Relaxed structures from a DFT study of these cases:
- bis(ethylcyclopentadienyl)ruthenium adsorbed on a full inhibitor layer of butylphosphonic acid (bound by BuPO3H2 + OH* → PC4H10O3* + H2O; 3.4 per nm²) on amorphous TiO2 with 4.1 OH per nm²
- the reaction [C4H9O3P]H* + Ru(EtCp)2 → [C4H9O3P]Ru(EtCp)* + EtCpH (Ru(EtCp)2 = bis(ethylcyclopentadienyl)ruthenium) at a full inhibitor layer of butylphosphonic acid (bound by BuPO3H2 + OH* → PC4H10O3* + H2O; 3.4 per nm²) on amorphous TiO2 with 4.1 OH per nm²
- the reaction O-H* + Ru(EtCp)2 → O-Ru(EtCp)* + EtCpH (Ru(EtCp)2 = bis(ethylcyclopentadienyl)ruthenium) at a full inhibitor layer of butylphosphonic acid (bound by BuPO3H2 + OH* → PC4H10O3* + H2O; 3.4 per nm²) on amorphous TiO2 with 4.1 OH per nm²
- bis(ethylcyclopentadienyl)ruthenium adsorbed on a full inhibitor layer of butylphosphonic acid (bound by BuPO3H2 + OH* → PC4H10O3* + H2O; 3.4 per nm²), less one molecule per cell, on amorphous TiO2 with 4.1 OH per nm²
- the reaction O-H* + Ru(EtCp)2 → O-Ru(EtCp)* + EtCpH (Ru(EtCp)2 = bis(ethylcyclopentadienyl)ruthenium) at a full inhibitor layer of butylphosphonic acid (bound by BuPO3H2 + OH* → PC4H10O3* + H2O; 3.4 per nm²), less one molecule per cell, on amorphous TiO2 with 4.1 OH per nm²
- the reaction [C4H9O3P]H* + Ru(EtCp)2 → [C4H9O3P]Ru(EtCp)* + EtCpH (Ru(EtCp)2 = bis(ethylcyclopentadienyl)ruthenium) at a full inhibitor layer of butylphosphonic acid (bound by BuPO3H2 + OH* → PC4H10O3* + H2O; 3.4 per nm²), less one molecule per cell, on amorphous TiO2 with 4.1 OH per nm²

They can include metastable forms and reference structures, such as a clean host or a free molecule. Learned potentials proposed many of the starting structures, and made any amorphous part.

A slab (C34H69O85P5RuTi36), relaxed in r2SCAN+rVV10 with the first 47 atoms held:
230
Lattice="13 0 0 -6.5 11.2583 0 0 0 32.5" pbc="T T F"
O 7.145 3.862 6
O -3.152 5.491 6.403
O 4.19 3.112 6.476
O 3.922 0.177 6.751
Ti 8.773 4.061 6.781
O -2.293 8.465 6.923
O 9.6 2.466 7.042
Ti 5.65 3.967 7.07
Ti -2.344 6.75 7.476
Ti 3.905 1.723 7.724
O 5.365 5.664 7.66
Ti -2.189 10.043 7.885
O -0.652 6.258 7.987
Ti 9.406 1.253 8.396
O 8.118 4.448 8.43
O 4.618 8.38 8.356
O 4.009 11.092 8.418
O 5.609 2.754 8.466
O 7.615 0.843 8.588
O 2.293 1.978 8.579
O -0.467 9.516 8.633
O -3.709 9.711 8.83
Ti 5.281 6.845 9.042
O 4.681 0.531 9.054
O -3.212 6.684 9.059
O 7.301 7.459 9.077
O 1.489 4.777 9.332
O 6.505 10.214 9.358
Ti 4.756 9.804 9.48
Ti 6.247 1.338 9.596
Ti 8.244 5.801 9.605
Ti 0.101 5.889 9.558
Ti -5.105 9.102 9.731
O 9.809 2.031 9.945
O 3.756 6.204 9.909
Ti 1.299 1.832 10.098
Ti 0.307 9.35 10.187
O 2.165 9.78 10.227
O -0.526 1.768 10.281
O 6.402 5.481 10.282
O 0.693 7.411 10.531
Ti 2.87 4.807 10.566
O -1.097 5.112 10.661
O 4.293 3.589 10.766
O 5.373 8.192 10.752
O -0.17 11.157 10.923
O 1.778 0.325 10.963
O 6.787 2.574 11.111
O 8.884 5.01 11.14
Ti 10.99 1.415 11.199
O 1.824 3.084 11.337
O -1.361 8.971 11.344
O 4.369 10.72 11.256
Ti 5.817 4.261 11.443
O -4.441 8.816 11.446
Ti -2.463 4.947 11.815
Ti 2.663 10.121 11.91
O 10.712 3.058 12.124
O 2.008 5.539 12.103
O 8.812 0.699 12.192
O 4.729 5.656 12.313
Ti 1.537 7.31 12.268
O 3.135 8.194 12.345
Ti -2.888 8.583 12.296
Ti 5.088 7.592 12.41
O 0.946 9.316 12.415
O -2.545 6.77 12.47
Ti 2.194 0.092 12.747
Ti 7.48 1.807 12.699
Ti -0.7 10.345 12.734
O -2.67 10.519 12.852
O 6.824 7.148 12.967
O 11.912 1.173 13.107
Ti 1.965 3.396 13.206
O 6.257 0.73 13.427
O 6.315 3.997 13.372
O 5.445 9.161 13.473
O 2.298 1.658 13.59
O -2.13 4.794 13.745
O -5.512 10.447 13.732
Ti -1.368 3.039 13.805
O 0.429 6.831 13.759
O 0.338 3.715 13.86
H 0.365 5.875 13.942
O -3.788 8.216 14.039
Ti 7.334 8.514 14.007
O 8.396 2.623 14.124
Ti 4.791 5.076 14.128
Ti 5.272 10.896 14.131
O 3.291 4.108 14.228
O -0.899 9.188 14.219
Ti -3.011 6.427 14.366
O 3.472 10.791 14.434
O 4.364 6.855 14.456
O 8.542 5.479 14.95
Ti 7.355 4.115 15.132
H 4.697 0.16 15.289
O 10.919 2.489 15.328
O 1.559 8.763 15.304
Ti -0.188 7.967 15.354
O -1.795 6.967 15.504
O 5.936 5.264 15.641
Ti 9.214 1.915 15.725
O 6.063 2.617 15.704
O 6.758 8.077 15.674
H 2.171 0.041 15.847
O 7.654 0.624 15.929
O 5.812 11.212 15.894
Ti 2.714 9.856 16.031
Ti 5.189 7.295 16.064
O 4.105 8.784 16.337
C 4.909 0.297 16.352
P 6.353 1.319 16.425
O 0.635 6.092 16.426
H 3.539 1.945 16.625
O 8.464 3.248 16.559
H -2.187 4.819 16.574
O 0.566 3.602 16.823
H -1.367 10.571 16.76
C 2.446 0.11 16.903
O 10.093 0.493 16.925
H 2.355 6.064 16.857
C 3.71 0.949 17.048
O 3.335 5.962 17.004
H -3.205 9.355 16.966
P 11.646 0.426 17.242
H 0.015 2.794 17.161
O -0.355 8.646 17.159
P 0.075 4.985 17.31
H 1.628 0.655 17.385
C -1.696 4.898 17.543
H -4.888 9.441 17.455
C -3.935 9.972 17.499
H 8.705 5.98 17.594
O -0.787 1.708 17.75
O 1.816 9.798 17.813
O 5.349 6.836 17.948
O 6.542 1.611 17.984
H -1.842 3.927 18.032
H -2.094 6.986 17.971
H 5.753 9.509 17.971
H 3.935 1.083 18.11
H 7.268 2.239 18.14
H 5.077 4.034 18.239
P 0.593 9.029 18.314
C -2.303 6.004 18.404
P 4.06 6.137 18.425
H -3.625 10.023 18.55
C 5.356 10.387 18.479
C 9.19 5.823 18.564
H 8.981 4.787 18.849
O 0.677 5.15 18.767
H 4.36 10.103 18.835
H 2.821 3.278 18.876
H -0.635 10.931 18.907
H 0.676 6.098 19.033
C 4.558 4.546 19.057
O 1.041 7.764 19.091
H 2.114 7.468 19.205
H 9.467 1.264 19.279
H -4.209 7.814 19.324
H -5.751 11.04 19.271
H -1.83 5.979 19.392
O 3.247 6.911 19.419
C -0.418 9.998 19.427
H -1.366 9.456 19.505
C 8.6 6.772 19.594
C 6.265 10.752 19.65
C 3.469 3.666 19.668
H 7.519 6.645 19.668
H 4.816 1.998 19.841
H 5.322 4.786 19.808
C 9.405 2.067 20
H 6.577 8.658 19.998
H 2.487 1.085 20.1
H 12.374 0.364 20.186
H -1.473 2.757 20.167
H 2.826 4.264 20.32
H 7.221 2.126 20.522
C 4.075 2.513 20.463
C 10.497 2.858 20.479
C 8.216 2.527 20.649
H 9.03 6.599 20.585
C 6.414 9.561 20.593
H 1.214 10.619 20.706
C 0.173 10.296 20.809
C 3.026 1.523 20.945
H 5.468 9.399 21.124
H -4.482 9.769 21.051
H -1.87 8.296 21.238
H -0.362 11.163 21.216
H 4.628 2.921 21.318
C 9.993 3.811 21.425
H 3.472 0.705 21.514
C 8.578 3.599 21.522
H -1.974 5.674 21.476
H 0.626 8.282 21.454
H 2.285 2.01 21.584
C -5.438 9.727 21.579
C 0.063 9.147 21.812
C -1.376 8.738 22.108
Ru 9.607 1.79 22.159
H 7.899 4.152 22.153
C -2.21 4.847 22.157
H 2.939 10.116 22.173
H -5.527 10.655 22.151
H 7.609 8.898 22.288
H -1.247 4.416 22.442
H -1.975 9.598 22.424
H -0.061 2.445 22.611
H 5.353 11.221 22.57
H 0.541 9.46 22.744
C 3.148 10.962 22.81
H -1.415 7.996 22.906
C 10.932 0.287 23.026
H 9.212 6.007 23.102
C -2.922 5.404 23.385
C 8.701 0.429 23.597
H 7.64 0.241 23.656
H 0.633 1.211 23.661
C 0.167 2.198 23.651
C 10.796 1.374 23.949
H 0.902 2.913 24.023
H 9.726 4.595 24.027
H -2.256 6.04 23.97
C 9.409 1.456 24.296
C -1.098 2.218 24.501
H -1.457 3.245 24.616
H 8.973 2.172 24.977
H -0.858 1.869 25.513

A slab (C34H69O85P5RuTi36), relaxed in r2SCAN+rVV10 with the first 47 atoms held:
230
Lattice="13 0 0 -6.5 11.2583 0 0 0 32.5" pbc="T T F"
O 7.145 3.862 6
O -3.152 5.491 6.403
O 4.19 3.112 6.476
O 3.922 0.177 6.751
Ti 8.773 4.061 6.781
O -2.293 8.465 6.923
O 9.6 2.466 7.042
Ti 5.65 3.967 7.07
Ti -2.344 6.75 7.476
Ti 3.905 1.723 7.724
O 5.365 5.664 7.66
Ti -2.189 10.043 7.885
O -0.652 6.258 7.987
Ti 9.406 1.253 8.396
O 8.118 4.448 8.43
O 4.618 8.38 8.356
O 4.009 11.092 8.418
O 5.609 2.754 8.466
O 7.615 0.843 8.588
O 2.293 1.978 8.579
O -0.467 9.516 8.633
O -3.709 9.711 8.83
Ti 5.281 6.845 9.042
O 4.681 0.531 9.054
O -3.212 6.684 9.059
O 7.301 7.459 9.077
O 1.489 4.777 9.332
O 6.505 10.214 9.358
Ti 4.756 9.804 9.48
Ti 6.247 1.338 9.596
Ti 8.244 5.801 9.605
Ti 0.101 5.889 9.558
Ti -5.105 9.102 9.731
O 9.809 2.031 9.945
O 3.756 6.204 9.909
Ti 1.299 1.832 10.098
Ti 0.307 9.35 10.187
O 2.165 9.78 10.227
O -0.526 1.768 10.281
O 6.402 5.481 10.282
O 0.693 7.411 10.531
Ti 2.87 4.807 10.566
O -1.097 5.112 10.661
O 4.293 3.589 10.766
O 5.373 8.192 10.752
O -0.17 11.157 10.923
O 1.778 0.325 10.963
O 6.788 2.574 11.109
O 8.884 5.007 11.139
Ti 10.99 1.414 11.198
O 1.824 3.085 11.335
O -1.36 8.971 11.345
O 4.369 10.721 11.254
Ti 5.818 4.26 11.441
O -4.445 8.82 11.448
Ti -2.462 4.945 11.815
Ti 2.664 10.12 11.91
O 10.712 3.055 12.127
O 2.007 5.539 12.104
O 8.813 0.699 12.195
O 4.729 5.655 12.311
Ti 1.535 7.311 12.269
O 3.135 8.195 12.347
Ti -2.889 8.582 12.293
Ti 5.089 7.592 12.41
O 0.946 9.318 12.415
O -2.549 6.768 12.466
Ti 2.194 0.091 12.747
Ti 7.481 1.808 12.698
Ti -0.699 10.345 12.736
O -2.67 10.517 12.851
O 6.825 7.147 12.964
O 11.914 1.169 13.113
Ti 1.964 3.397 13.204
O 6.255 0.734 13.424
O 6.317 3.995 13.37
O 5.448 9.163 13.473
O 2.302 1.659 13.585
O -2.128 4.796 13.746
O -5.511 10.45 13.741
Ti -1.371 3.036 13.807
O 0.418 6.842 13.753
O 0.336 3.709 13.858
H 0.35 5.887 13.937
O -3.788 8.216 14.034
Ti 7.335 8.514 14.004
O 8.393 2.622 14.128
Ti 4.792 5.073 14.124
Ti 5.283 10.896 14.143
O 3.289 4.108 14.228
O -0.89 9.199 14.228
Ti -3.014 6.427 14.363
O 3.479 10.79 14.435
O 4.37 6.851 14.453
O 8.543 5.476 14.959
Ti 7.358 4.11 15.132
H 4.681 0.178 15.269
O 10.913 2.486 15.328
O 1.564 8.751 15.305
Ti -0.186 7.975 15.365
O -1.801 6.983 15.495
O 5.935 5.265 15.639
Ti 9.21 1.907 15.731
O 6.059 2.621 15.706
O 6.769 8.066 15.671
H 2.121 0.117 15.85
O 7.644 0.623 15.927
O 5.808 11.205 15.915
Ti 2.734 9.841 16.019
Ti 5.206 7.274 16.061
C 4.895 0.302 16.333
O 4.119 8.768 16.325
P 6.342 1.317 16.419
O 0.604 6.113 16.401
H 3.54 1.96 16.626
O 8.458 3.242 16.565
H -2.232 4.794 16.571
H -1.387 10.572 16.733
O 0.523 3.626 16.809
H -3.249 9.368 16.804
C 2.433 0.132 16.898
O 10.087 0.5 16.929
H 2.353 6.075 16.859
C 3.705 0.959 17.039
O 3.328 5.962 17.005
H -0.017 2.814 17.159
O -0.361 8.676 17.178
P 11.638 0.432 17.257
P 0.036 5.013 17.29
H 1.634 0.654 17.434
H -4.894 9.45 17.409
C -3.931 9.965 17.417
C -1.735 4.921 17.532
H 8.605 5.764 17.731
O -0.791 1.714 17.761
H -2.256 7.001 17.848
O 1.852 9.781 17.798
O 5.352 6.82 17.948
O 6.525 1.6 17.982
H 5.605 9.484 18.012
H 3.942 1.084 18.1
H 7.232 2.252 18.118
H -1.854 3.966 18.061
H 5.081 4.036 18.284
P 0.616 9.044 18.31
C -2.356 6.042 18.362
P 4.054 6.141 18.426
H -3.549 9.954 18.444
C 5.302 10.403 18.512
H 2.792 3.283 18.736
O 0.646 5.19 18.74
C 9.174 5.767 18.667
H 4.292 10.21 18.893
H -0.864 10.785 18.922
H 0.655 6.144 18.997
C 4.51 4.543 19.069
H 9.083 4.761 19.093
O 1.035 7.761 19.08
H 2.101 7.475 19.205
H -4.366 7.796 19.206
H -1.812 6.123 19.307
H -5.727 10.826 19.272
O 3.251 6.933 19.414
C -0.287 10.05 19.483
C 3.368 3.667 19.583
C 8.585 6.789 19.627
C 6.261 10.693 19.664
H 2.466 0.996 19.82
H 7.535 6.575 19.838
H 4.725 2.025 19.922
H 5.216 4.77 19.879
H 7.784 0.167 20.007
H 10.549 1.729 20.004
H -1.003 9.373 19.964
H 6.321 8.589 20.086
H 12.502 0.369 20.173
H 2.671 4.266 20.175
H -0.551 3.61 20.289
C 3.887 2.511 20.435
C 0.589 10.755 20.524
C 10.475 2.608 20.627
H -3.873 6.792 20.577
C 6.251 9.526 20.649
C 2.797 1.493 20.735
C -1.515 3.608 20.776
H 2.128 9.283 20.884
H 6.433 0.136 21.126
H 1.918 1.978 21.166
H -1.32 6.592 21.219
H 5.28 9.495 21.159
H -4.648 9.569 21.16
H 3.136 0.723 21.431
H 4.294 2.916 21.369
C 9.357 2.99 21.43
H 8.434 2.44 21.541
C 1.366 9.826 21.451
C -2.004 4.623 21.665
C 7.382 9.592 21.665
H 0.689 9.063 21.853
C 9.676 4.228 22.066
C -1.293 5.883 22.058
H 9.221 0.089 22.204
H -0.234 5.662 22.218
H -5.662 10.51 22.255
H 7.347 8.749 22.357
H 1.299 4.027 22.481
C 2.03 10.591 22.585
Ru 11.102 2.714 22.72
H 9.031 4.773 22.739
H 0.703 1.402 22.906
H -2.893 6.928 23.092
H 5.021 11.099 23.094
H 2.595 9.924 23.24
H 1.286 11.109 23.198
C -1.883 6.563 23.288
C -0.178 1.618 23.489
H 2.349 3.059 23.513
C 1.721 3.951 23.486
C 11.663 0.79 23.587
H -1.276 7.417 23.591
H 2.364 4.816 23.654
H -1.94 5.866 24.127
C -0.378 2.787 24.292
C 10.733 1.441 24.452
C 0.616 3.88 24.534
H 0.089 4.838 24.588
H 9.758 1.071 24.73
C 11.322 2.669 24.883
H 10.869 3.39 25.549
H 1.067 3.731 25.523

A slab (C34H69O85P5RuTi36), relaxed in r2SCAN+rVV10 with the first 47 atoms held:
230
Lattice="13 0 0 -6.5 11.2583 0 0 0 32.5" pbc="T T F"
O 7.145 3.862 6
O -3.152 5.491 6.403
O 4.19 3.112 6.476
O 3.922 0.177 6.751
Ti 8.773 4.061 6.781
O -2.293 8.465 6.923
O 9.6 2.466 7.042
Ti 5.65 3.967 7.07
Ti -2.344 6.75 7.476
Ti 3.905 1.723 7.724
O 5.365 5.664 7.66
Ti -2.189 10.043 7.885
O -0.652 6.258 7.987
Ti 9.406 1.253 8.396
O 8.118 4.448 8.43
O 4.618 8.38 8.356
O 4.009 11.092 8.418
O 5.609 2.754 8.466
O 7.615 0.843 8.588
O 2.293 1.978 8.579
O -0.467 9.516 8.633
O -3.709 9.711 8.83
Ti 5.281 6.845 9.042
O 4.681 0.531 9.054
O -3.212 6.684 9.059
O 7.301 7.459 9.077
O 1.489 4.777 9.332
O 6.505 10.214 9.358
Ti 4.756 9.804 9.48
Ti 6.247 1.338 9.596
Ti 8.244 5.801 9.605
Ti 0.101 5.889 9.558
Ti -5.105 9.102 9.731
O 9.809 2.031 9.945
O 3.756 6.204 9.909
Ti 1.299 1.832 10.098
Ti 0.307 9.35 10.187
O 2.165 9.78 10.227
O -0.526 1.768 10.281
O 6.402 5.481 10.282
O 0.693 7.411 10.531
Ti 2.87 4.807 10.566
O -1.097 5.112 10.661
O 4.293 3.589 10.766
O 5.373 8.192 10.752
O -0.17 11.157 10.923
O 1.778 0.325 10.963
O 6.787 2.574 11.111
O 8.884 5.01 11.14
Ti 10.99 1.415 11.199
O 1.824 3.085 11.336
O -1.361 8.971 11.344
O 4.369 10.72 11.255
Ti 5.817 4.261 11.443
O -4.442 8.816 11.447
Ti -2.462 4.947 11.815
Ti 2.663 10.12 11.911
O 10.712 3.058 12.125
O 2.007 5.538 12.103
O 8.812 0.699 12.194
O 4.727 5.656 12.312
Ti 1.536 7.31 12.268
O 3.135 8.193 12.345
Ti -2.888 8.583 12.294
Ti 5.088 7.592 12.409
O 0.946 9.316 12.415
O -2.543 6.77 12.469
Ti 2.194 0.092 12.747
Ti 7.48 1.807 12.698
Ti -0.7 10.345 12.735
O -2.67 10.518 12.851
O 6.824 7.147 12.966
O 11.911 1.172 13.109
Ti 1.964 3.396 13.206
O 6.257 0.732 13.427
O 6.315 3.999 13.372
O 5.447 9.16 13.47
O 2.299 1.659 13.588
O -2.129 4.795 13.745
O -5.511 10.447 13.734
Ti -1.37 3.038 13.805
O 0.427 6.831 13.758
O 0.337 3.712 13.86
H 0.362 5.875 13.94
O -3.787 8.217 14.037
Ti 7.335 8.513 14.004
O 8.395 2.625 14.125
Ti 4.79 5.077 14.127
Ti 5.274 10.894 14.132
O 3.289 4.109 14.228
O -0.896 9.19 14.22
Ti -3.01 6.428 14.365
O 3.474 10.784 14.432
O 4.364 6.855 14.456
O 8.542 5.482 14.949
Ti 7.356 4.118 15.13
H 4.686 0.175 15.289
O 10.916 2.488 15.327
O 1.56 8.758 15.305
Ti -0.185 7.968 15.356
O -1.795 6.969 15.504
O 5.936 5.271 15.64
Ti 9.209 1.917 15.727
O 6.057 2.625 15.701
O 6.762 8.075 15.672
H 2.159 0.073 15.847
O 7.647 0.632 15.932
O 5.81 11.21 15.897
Ti 2.722 9.85 16.03
Ti 5.197 7.285 16.063
O 4.106 8.776 16.337
C 4.902 0.306 16.352
P 6.346 1.329 16.424
O 0.631 6.095 16.426
H 3.54 1.957 16.644
O 8.461 3.252 16.559
H -2.193 4.824 16.577
O 0.56 3.605 16.823
H -1.373 10.578 16.755
C 2.438 0.125 16.903
O 10.088 0.491 16.922
H 2.361 6.064 16.862
H -3.222 9.365 16.931
O 3.339 5.955 17.008
C 3.707 0.957 17.056
P 11.641 0.426 17.243
H 0.008 2.797 17.161
O -0.357 8.653 17.158
P 0.07 4.989 17.311
H 1.625 0.666 17.396
H -4.901 9.452 17.433
C -1.701 4.902 17.546
C -3.945 9.977 17.478
H 8.702 5.984 17.597
O -0.795 1.71 17.75
O 1.818 9.8 17.812
O 5.353 6.837 17.95
O 6.533 1.624 17.983
H -1.846 3.931 18.035
H -2.097 6.99 17.975
H 5.721 9.503 17.982
H 3.933 1.078 18.119
H 7.261 2.25 18.138
H 5.087 4.038 18.258
P 0.592 9.035 18.311
C -2.307 6.008 18.407
P 4.064 6.141 18.429
H -3.628 10.011 18.527
C 5.344 10.393 18.486
C 9.186 5.828 18.567
O 0.673 5.153 18.767
H 2.822 3.288 18.873
H 8.977 4.792 18.854
H 4.345 10.128 18.851
H -0.613 10.949 18.911
H 0.674 6.1 19.034
C 4.559 4.552 19.07
O 1.037 7.769 19.089
H 2.104 7.479 19.202
H 9.461 1.267 19.267
H -4.218 7.82 19.321
H -5.748 11.021 19.261
H -1.834 5.982 19.396
O 3.249 6.921 19.416
C -0.418 10.007 19.424
H -1.375 9.479 19.483
C 8.595 6.778 19.595
C 6.266 10.752 19.648
C 3.463 3.674 19.671
H 7.514 6.648 19.672
H 5.315 4.796 19.828
H 4.802 2 19.855
C 9.396 2.068 19.991
H 6.559 8.658 20.013
H 2.468 1.098 20.096
H 12.391 0.374 20.18
H -1.482 2.755 20.174
H 2.816 4.273 20.318
H 7.209 2.122 20.506
C 4.059 2.518 20.471
C 10.486 2.856 20.48
C 8.203 2.523 20.639
H 9.028 6.61 20.586
C 6.401 9.566 20.6
H 1.201 10.603 20.73
C 0.158 10.283 20.817
C 3.001 1.534 20.945
H 5.453 9.417 21.129
H -4.494 9.759 21.063
H -1.897 8.293 21.189
H -0.378 11.147 21.228
H 4.607 2.924 21.33
C 9.977 3.804 21.43
H 0.597 8.26 21.44
H 3.438 0.715 21.52
C 8.562 3.591 21.519
H -1.982 5.661 21.492
H 2.256 2.027 21.576
C -5.453 9.732 21.588
C 0.032 9.121 21.803
C -1.412 8.713 22.074
H 2.951 10.102 22.141
Ru 9.59 1.779 22.15
H 7.88 4.138 22.153
C -2.23 4.837 22.171
H -5.535 10.666 22.151
H 7.585 8.909 22.305
H -2.011 9.568 22.402
H -1.271 4.401 22.467
H 5.349 11.232 22.57
H -0.077 2.449 22.653
H 0.5 9.42 22.745
C 3.144 10.945 22.788
H -1.464 7.953 22.855
C 10.92 0.283 23.022
H 9.19 6.009 23.095
C -2.954 5.397 23.39
H 7.621 0.198 23.613
C 8.681 0.396 23.569
H 0.605 1.215 23.711
C 0.133 2.2 23.696
C 10.762 1.36 23.951
H 9.676 4.588 24.024
H -2.291 6.023 23.988
H 0.857 2.918 24.084
C 9.37 1.425 24.283
C -1.147 2.21 24.524
H -1.513 3.234 24.638
H 8.918 2.135 24.961
H -0.922 1.857 25.539

A slab (C20H51O85P5Ti36), relaxed in r2SCAN+rVV10 with the first 47 atoms held:
197
Lattice="13 0 0 -6.5 11.2583 0 0 0 30" pbc="T T F"
O 7.145 3.862 6
O -3.152 5.491 6.403
O 4.19 3.112 6.476
O 3.922 0.177 6.751
Ti 8.773 4.061 6.781
O -2.293 8.465 6.923
O 9.6 2.466 7.042
Ti 5.65 3.967 7.07
Ti -2.344 6.75 7.475
Ti 3.905 1.723 7.724
O 5.365 5.664 7.66
Ti -2.189 10.043 7.885
O -0.652 6.258 7.987
Ti 9.406 1.253 8.396
O 8.118 4.448 8.43
O 4.618 8.38 8.356
O 4.009 11.092 8.418
O 5.609 2.754 8.466
O 7.615 0.843 8.588
O 2.293 1.978 8.579
O -0.467 9.516 8.633
O -3.709 9.711 8.83
Ti 5.281 6.845 9.042
O 4.681 0.531 9.054
O -3.212 6.684 9.059
O 7.301 7.459 9.077
O 1.489 4.777 9.332
O 6.505 10.214 9.357
Ti 4.756 9.804 9.48
Ti 6.247 1.338 9.596
Ti 8.244 5.801 9.605
Ti 0.101 5.889 9.558
Ti -5.105 9.102 9.731
O 9.809 2.031 9.945
O 3.756 6.204 9.909
Ti 1.299 1.832 10.098
Ti 0.307 9.35 10.187
O 2.165 9.78 10.227
O -0.526 1.768 10.281
O 6.402 5.481 10.282
O 0.693 7.411 10.531
Ti 2.87 4.807 10.566
O -1.097 5.112 10.661
O 4.293 3.589 10.766
O 5.373 8.192 10.752
O -0.17 11.157 10.923
O 1.778 0.325 10.963
O 6.787 2.575 11.108
O 8.884 5.012 11.14
Ti 10.99 1.417 11.198
O 1.824 3.083 11.337
O -1.358 8.97 11.347
O 4.372 10.721 11.26
Ti 5.817 4.26 11.441
O -4.448 8.812 11.448
Ti -2.462 4.949 11.816
Ti 2.665 10.118 11.917
O 10.704 3.06 12.127
O 2 5.538 12.102
O 8.808 0.7 12.186
O 4.714 5.644 12.31
Ti 1.53 7.308 12.273
O 3.133 8.186 12.344
Ti -2.889 8.579 12.291
Ti 5.086 7.577 12.403
O 0.947 9.317 12.417
O -2.539 6.769 12.471
Ti 2.197 0.092 12.745
Ti 7.477 1.804 12.693
Ti -0.699 10.341 12.739
O -2.67 10.511 12.854
O 6.826 7.125 12.956
O 11.915 1.178 13.098
Ti 1.959 3.393 13.207
O 6.25 0.732 13.421
O 6.317 4.005 13.368
O 5.461 9.139 13.453
O 2.301 1.656 13.591
O -2.121 4.801 13.747
O -5.517 10.444 13.716
Ti -1.377 3.038 13.806
O 0.407 6.833 13.756
O 0.333 3.705 13.861
H 0.336 5.877 13.936
O -3.781 8.215 14.032
Ti 7.34 8.5 13.981
O 8.386 2.623 14.125
Ti 4.785 5.071 14.126
Ti 5.284 10.883 14.091
O 3.281 4.11 14.231
O -0.885 9.195 14.235
Ti -3.004 6.429 14.371
O 3.476 10.744 14.369
O 4.376 6.847 14.452
O 8.548 5.476 14.951
Ti 7.353 4.119 15.123
H 4.657 0.143 15.267
O 10.889 2.494 15.321
O 1.573 8.719 15.291
Ti -0.185 7.97 15.373
O -1.802 6.975 15.522
O 5.94 5.27 15.641
Ti 9.187 1.914 15.728
O 6.034 2.626 15.674
O 6.792 8.064 15.658
O 7.622 0.632 15.917
H -4.373 11.203 15.904
O 5.799 11.209 15.85
Ti 2.754 9.819 15.977
Ti 5.231 7.272 16.057
C 4.872 0.297 16.326
O 4.147 8.771 16.299
P 6.313 1.325 16.394
O 0.615 6.106 16.43
H 3.465 1.919 16.56
O 8.435 3.247 16.568
H -2.205 4.83 16.638
H -1.392 10.579 16.748
O 0.547 3.611 16.812
C 2.427 0.07 16.948
O 10.079 0.476 16.88
H 2.38 6.083 16.876
C 3.672 0.949 17.022
O 3.356 5.971 17.014
H -0.005 2.8 17.142
H -3.158 9.348 17.091
P 11.632 0.416 17.201
O -0.341 8.69 17.185
P 0.075 4.994 17.32
H 1.607 0.613 17.429
C -1.691 4.906 17.596
H 8.738 6.037 17.638
H -4.834 9.402 17.598
C -3.9 9.966 17.607
O -0.807 1.701 17.709
O 1.895 9.764 17.763
O 5.381 6.838 17.945
O 6.493 1.625 17.955
H -2.049 6.995 18.05
H 6.004 9.61 17.983
H 3.918 1.136 18.071
H 7.186 2.294 18.073
H -1.82 3.932 18.085
H 5.109 4.05 18.256
P 0.657 9.052 18.301
P 4.089 6.153 18.433
C 5.359 10.371 18.428
C -2.28 6.013 18.471
C 9.207 5.866 18.613
H 4.393 9.886 18.592
H -3.579 10.073 18.649
H 2.836 3.298 18.806
O 0.712 5.152 18.759
H 8.971 4.831 18.884
H -0.815 10.793 18.947
H 0.713 6.099 19.027
C 4.568 4.555 19.063
O 1.066 7.764 19.071
H 2.119 7.489 19.204
O 3.288 6.938 19.425
H -4.132 7.855 19.4
H -1.816 5.968 19.463
C -0.185 10.09 19.492
H 0.422 0.053 19.579
C 3.455 3.673 19.626
C 8.622 6.819 19.644
H 7.535 6.74 19.679
H 7.855 0.288 19.797
H 4.802 2.007 19.842
H 5.305 4.788 19.842
C 5.945 10.85 19.753
H 2.474 1.076 19.954
H -0.854 9.43 20.054
H 11.815 0.376 20.185
H 2.791 4.266 20.26
H 6.672 8.897 20.256
C 4.026 2.508 20.43
C 0.766 10.865 20.415
H 9.015 6.61 20.643
H 2.401 9.466 20.629
C 6.086 9.69 20.731
C 2.954 1.508 20.836
H 5.098 9.258 20.924
H 6.648 0.231 21.07
H 4.527 2.902 21.321
C 1.708 10.018 21.271
H 3.371 0.688 21.426
H 2.17 1.984 21.43
H 0.439 8.294 21.653
H -5.251 10.493 21.861
H 2.328 10.703 21.858
C 6.744 10.105 22.039
C 0.994 9.053 22.207
H 6.172 10.892 22.536
H 6.827 9.265 22.73
H 1.706 8.529 22.847
H 0.289 9.582 22.854
